Relaxed point defects in MnAlSi (I4mm)

Each is one defect in a periodic cell, named by the atoms that it adds and removes. Nearby atoms may have rearranged, and its site needn't be the most stable one. Unless it was free, the lattice is the bulk crystal's, which may come from another functional.

Mn in place of one Si atom (Al20Mn21Si19, charge +2, atomic moments summing to 0.9 μB), loosely relaxed in r2SCAN:
60
Lattice="-8.9953 -2.9984 0 -2.9984 8.9953 0 -5.9969 2.9984 -7.9248" pbc="T T T"
Mn -11.996 2.994 -7.92
Mn -15.002 5.994 -7.92
Mn -12 9.001 -7.92
Si -13.503 1.497 -6.809
Si -10.501 1.5 -6.809
Si -13.493 4.494 -6.793
Si -10.5 4.499 -6.796
Si -7.503 4.494 -6.807
Si -16.496 7.496 -6.813
Si -13.507 7.489 -6.794
Si -10.505 7.502 -6.797
Si -7.503 7.492 -6.809
Si -10.502 10.491 -6.81
Al -11.982 0.002 -5.345
Al -11.976 3.012 -5.345
Al -9.015 3 -5.343
Al -5.996 2.996 -5.337
Al -14.979 5.974 -5.348
Al -11.994 5.999 -5.322
Al -9.014 6.017 -5.345
Al -5.998 6.012 -5.345
Al -12.017 8.984 -5.348
Al -8.997 8.98 -5.345
Mn -10.497 1.499 -3.968
Mn -7.504 1.5 -3.987
Mn -4.505 1.495 -3.986
Mn -13.49 4.48 -3.966
Mn -10.483 4.505 -3.964
Mn -7.495 4.495 -3.989
Mn -4.504 4.493 -3.989
Mn -13.517 7.489 -3.969
Mn -10.505 7.516 -3.966
Mn -7.5 7.493 -3.97
Si -9.023 -0.014 -2.84
Si -6 0.008 -2.83
Si -11.988 3.009 -2.836
Si -8.991 3.001 -2.829
Si -3.014 3 -2.832
Si -12 5.998 -2.83
Si -9.015 6.014 -2.834
Si -6.001 5.988 -2.833
Si -5.99 8.978 -2.837
Mn -6.008 2.995 -2.728
Al -7.5 -1.49 -1.368
Al -10.495 1.503 -1.373
Al -1.506 1.499 -1.368
Al -10.49 4.499 -1.371
Al -7.497 7.498 -1.372
Al -4.498 7.493 -1.369
Al -7.528 1.47 -1.339
Al -4.475 1.48 -1.342
Al -7.52 4.527 -1.339
Al -4.483 4.517 -1.342
Mn -9.005 -0.003 0
Mn -3.002 -0.003 -0.002
Mn -6.005 2.999 0
Mn -2.999 2.999 0.001
Mn -9.002 6 -0.004
Mn -3.001 5.995 -0.006
Mn -3.003 8.992 -0.004

Mn in place of one Si atom (Al20Mn21Si19, charge -2, atomic moments summing to 4.9 μB), relaxed in r2SCAN:
60
Lattice="-8.9953 -2.9984 0 -2.9984 8.9953 0 -5.9969 2.9984 -7.9248" pbc="T T T"
Mn -11.995 2.99 -7.912
Mn -15.005 5.992 -7.912
Mn -11.999 5.997 -7.855
Mn -8.993 5.999 -7.91
Mn -12.003 9.003 -7.909
Si -13.505 1.493 -6.781
Si -10.502 1.498 -6.811
Si -13.491 4.499 -6.786
Si -10.502 4.504 -6.787
Si -7.501 4.492 -6.781
Si -16.504 7.495 -6.781
Si -13.499 7.487 -6.787
Si -10.51 7.496 -6.789
Si -7.504 7.496 -6.813
Si -10.501 10.495 -6.781
Al -11.981 0.001 -5.341
Al -11.98 3.004 -5.333
Al -9.013 2.998 -5.338
Al -5.999 2.997 -5.286
Al -14.99 5.982 -5.333
Al -11.994 5.999 -5.313
Al -9.002 6.014 -5.333
Al -6 6.014 -5.341
Al -12.01 8.992 -5.332
Al -8.999 8.98 -5.339
Mn -7.547 1.447 -4.027
Mn -4.451 1.448 -4.033
Mn -10.499 1.498 -3.959
Mn -13.494 4.502 -3.96
Mn -10.503 4.499 -3.958
Mn -7.551 4.544 -4.028
Mn -4.453 4.547 -4.033
Mn -13.493 7.493 -3.96
Mn -10.502 7.49 -3.956
Mn -7.501 7.495 -3.96
Si -5.999 0.045 -2.863
Si -8.957 2.995 -2.862
Si -3.051 2.999 -2.867
Si -6.009 5.95 -2.868
Si -9.001 -0.001 -2.836
Si -12.004 2.998 -2.836
Mn -6.001 2.999 -2.762
Si -12.002 5.996 -2.817
Si -9.003 5.994 -2.835
Si -6.004 8.998 -2.837
Al -7.482 -1.486 -1.369
Al -10.497 1.5 -1.387
Al -7.483 1.512 -1.355
Al -4.512 1.517 -1.357
Al -1.513 1.518 -1.37
Al -10.484 4.482 -1.37
Al -7.484 4.484 -1.355
Al -4.517 4.485 -1.356
Al -7.498 7.497 -1.387
Al -4.519 7.485 -1.37
Mn -8.997 0.002 -0.006
Mn -3.007 0.005 -0.008
Mn -8.997 5.992 -0.006
Mn -3.009 5.992 -0.009
Mn -3.005 8.993 -0.007

Si in place of one Al atom (Al38Mn39Si40, charge +1), relaxed in r2SCAN:
117
Lattice="-8.9953 0 -7.9248 0 8.9953 -7.9248 4.4977 -10.4945 -3.9624" pbc="T T T"
Mn -4.497 -1.5 -19.736
Si -4.498 -1.5 -17.183
Al -4.498 1.526 -17.225
Mn -3.022 -2.976 -15.892
Mn -5.973 -0.025 -15.894
Mn -3.023 -0.025 -15.893
Mn -5.997 2.994 -15.85
Si -4.498 -4.497 -14.73
Si -4.498 -1.5 -14.711
Si -1.501 -1.5 -14.73
Si -4.498 1.496 -14.733
Si -1.499 1.498 -14.725
Si -7.491 4.492 -14.724
Si -4.496 4.496 -14.722
Si -7.489 7.489 -14.691
Al -2.999 -5.999 -13.255
Al -5.999 -2.998 -13.253
Al -2.999 -3 -13.254
Al 0.002 -2.999 -13.255
Al -5.998 0 -13.253
Al -2.999 0 -13.254
Al 0.001 -0.002 -13.254
Al -5.995 2.993 -13.253
Al -2.999 2.996 -13.254
Al -5.99 5.989 -13.254
Mn -4.498 -7.504 -11.872
Mn -4.498 -4.496 -11.892
Mn -1.501 -4.497 -11.891
Mn -4.499 -1.499 -11.891
Mn -1.501 -1.5 -11.893
Mn 1.507 -1.5 -11.872
Mn -7.496 1.496 -11.885
Mn -4.5 1.495 -11.888
Mn -1.502 1.498 -11.891
Mn 1.498 1.5 -11.888
Mn -7.495 4.497 -11.885
Mn -4.498 4.496 -11.886
Mn -1.498 4.498 -11.886
Mn -4.498 7.495 -11.884
Si -6.004 -5.99 -10.765
Si -2.993 -5.991 -10.765
Si 0 -5.998 -10.764
Si -6 -2.995 -10.759
Si -3 -2.999 -10.762
Si -0.006 -3.004 -10.766
Si -6.001 -0.002 -10.759
Si -3 -0.001 -10.762
Si -0.006 0.005 -10.765
Si -5.998 2.993 -10.757
Si -2.999 2.997 -10.76
Si -0.002 3.001 -10.762
Si -5.996 5.995 -10.763
Si -2.994 5.997 -10.755
Si -2.992 -8.99 -10.73
Si 2.992 -3.006 -10.732
Si 2.992 0.007 -10.732
Al -1.493 -7.491 -9.292
Al -4.498 -4.497 -9.293
Al -1.499 -4.499 -9.292
Al 1.493 -4.505 -9.292
Al -7.5 -1.496 -9.274
Al -4.5 -1.499 -9.29
Al -1.501 -1.5 -9.294
Al 1.473 -1.5 -9.301
Al -7.499 1.493 -9.274
Al -4.5 1.496 -9.29
Al -1.501 1.5 -9.293
Al 1.493 1.505 -9.295
Al -4.497 4.496 -9.293
Al -1.497 4.499 -9.291
Al 1.496 4.502 -9.29
Al -1.493 7.499 -9.275
Mn 3.023 -2.976 -7.968
Mn -0.001 -8.996 -7.921
Mn -2.997 -6.001 -7.925
Mn 0.001 -5.998 -7.922
Mn 2.999 -5.996 -7.921
Mn -5.995 -3.001 -7.921
Mn -2.996 -3.001 -7.925
Mn 0.004 -2.999 -7.925
Mn -6.004 -0.002 -7.907
Mn -2.998 -0.002 -7.925
Mn 0.003 0 -7.926
Mn -5.996 2.998 -7.924
Mn -2.997 2.997 -7.926
Mn 0.001 2.997 -7.924
Mn -2.999 5.996 -7.924
Mn 0.001 6.004 -7.906
Si 1.502 -7.5 -6.791
Si -1.499 -4.498 -6.797
Si 1.499 -4.498 -6.801
Si -4.491 -1.507 -6.799
Si -1.5 -1.5 -6.799
Si 1.5 -1.5 -6.81
Si -4.492 1.504 -6.801
Si -1.501 1.5 -6.799
Si 1.5 1.498 -6.805
Si -1.505 4.491 -6.801
Al 3.004 -9.001 -5.312
Al 0 -5.997 -5.329
Al 3 -5.998 -5.329
Al -2.996 -3.001 -5.326
Al 0.001 -2.998 -5.33
Al -5.968 -0.001 -5.335
Al -2.996 -0.001 -5.328
Al 0.001 0 -5.334
Al -2.998 2.998 -5.325
Al 0 2.996 -5.329
Al 0 5.969 -5.334
Mn 1.5 -4.494 -3.964
Mn -1.497 -1.498 -3.959
Mn 1.499 -1.497 -3.962
Mn -1.497 1.497 -3.958
Si 0 -2.994 -2.835
Si -2.992 -0.001 -2.832
Si 0.001 -0.001 -2.847
Si 0.001 2.992 -2.832

Al in place of one Si atom (Al40Mn39Si38, charge -1), relaxed in r2SCAN:
117
Lattice="-8.9953 0 -7.9248 0 8.9953 -7.9248 4.4977 -10.4945 -3.9624" pbc="T T T"
Al -4.499 -1.499 -17.218
Al -4.498 1.505 -17.23
Mn -2.97 -3.027 -15.898
Mn -6.025 0.027 -15.897
Mn -2.97 0.027 -15.897
Mn -5.997 3.001 -15.858
Si -4.498 -4.464 -14.747
Al -4.498 -1.5 -14.695
Si -1.533 -1.498 -14.746
Si -4.498 1.465 -14.746
Si -1.498 1.499 -14.738
Si -7.493 4.493 -14.73
Si -4.495 4.493 -14.732
Si -7.494 7.493 -14.716
Al -3.007 -5.987 -13.267
Al -0.009 -2.99 -13.268
Al -0.008 -0.007 -13.268
Al -5.989 2.988 -13.264
Al -3.006 2.989 -13.266
Al -5.99 5.99 -13.266
Al -6.006 -3.007 -13.244
Al -2.99 -3.007 -13.246
Al -6.005 0.008 -13.243
Al -2.991 0.009 -13.245
Mn -4.498 -7.494 -11.897
Mn -4.498 -4.501 -11.882
Mn -1.5 -4.497 -11.893
Mn -4.498 -1.499 -11.87
Mn -1.495 -1.499 -11.883
Mn 1.497 -1.499 -11.898
Mn -7.495 1.496 -11.888
Mn -4.497 1.503 -11.877
Mn -1.5 1.5 -11.893
Mn 1.496 1.502 -11.899
Mn -7.494 4.49 -11.896
Mn -4.495 4.495 -11.895
Mn -1.499 4.498 -11.896
Mn -4.491 7.496 -11.896
Si -2.997 -8.992 -10.756
Si -5.999 -5.997 -10.77
Si -2.998 -5.996 -10.769
Si 0.001 -5.997 -10.772
Si -5.994 -2.995 -10.753
Si -3.002 -2.995 -10.755
Si 0 -2.999 -10.77
Si 2.995 -3.001 -10.757
Si -5.995 -0.004 -10.751
Si -3.002 -0.004 -10.755
Si 0 0.001 -10.771
Si 2.995 0.003 -10.758
Si -6 3.001 -10.764
Si -2.998 3 -10.767
Si -0.002 3 -10.77
Si -5.996 5.996 -10.777
Si -2.999 6 -10.768
Al -1.494 -7.491 -9.303
Al -4.497 -4.502 -9.297
Al -1.498 -4.498 -9.297
Al 1.495 -4.503 -9.303
Al -7.5 -1.499 -9.289
Al -4.497 -1.5 -9.293
Al -1.495 -1.5 -9.296
Al 1.492 -1.5 -9.305
Al -7.498 1.5 -9.292
Al -4.498 1.503 -9.296
Al -1.498 1.499 -9.298
Al 1.494 1.504 -9.303
Al -4.499 4.5 -9.301
Al -1.5 4.499 -9.3
Al 1.499 4.497 -9.298
Al -1.5 7.498 -9.294
Mn 2.97 -3.028 -7.973
Mn 0.007 -8.995 -7.934
Mn -2.996 -5.993 -7.933
Mn 0.001 -5.998 -7.931
Mn 2.998 -6.004 -7.933
Mn -5.996 -3 -7.932
Mn -2.997 -2.999 -7.931
Mn -0.004 -3 -7.932
Mn -5.995 0.001 -7.932
Mn -2.997 0.001 -7.931
Mn -0.004 0.001 -7.932
Mn -5.996 3.003 -7.935
Mn -2.997 2.999 -7.933
Mn -0.002 2.999 -7.933
Mn -3.001 5.996 -7.936
Mn -0.001 5.993 -7.932
Si 1.501 -7.498 -6.803
Si -1.499 -4.498 -6.802
Si 1.499 -4.498 -6.813
Si -4.495 -1.5 -6.805
Si -1.496 -1.5 -6.806
Si 1.534 -1.5 -6.821
Si -4.495 1.501 -6.806
Si -1.496 1.496 -6.803
Si 1.499 1.499 -6.813
Si -1.5 4.496 -6.807
Al 2.999 -8.996 -5.332
Al 0 -5.997 -5.339
Al 3.005 -5.988 -5.343
Al -2.997 -2.999 -5.337
Al 0.009 -2.991 -5.341
Al -5.989 0.001 -5.343
Al -2.996 -0.001 -5.336
Al 0.01 -0.009 -5.339
Al -2.996 2.997 -5.335
Al 0.003 2.996 -5.335
Al 0 5.988 -5.343
Mn 1.498 -4.496 -3.967
Mn -1.497 -1.5 -3.969
Mn 1.495 -1.5 -3.953
Mn -1.495 1.497 -3.97
Si -0.002 -2.998 -2.84
Si -2.998 0.001 -2.844
Si -0.002 0 -2.839
Si 0 3 -2.842
Mn -0.001 0 0
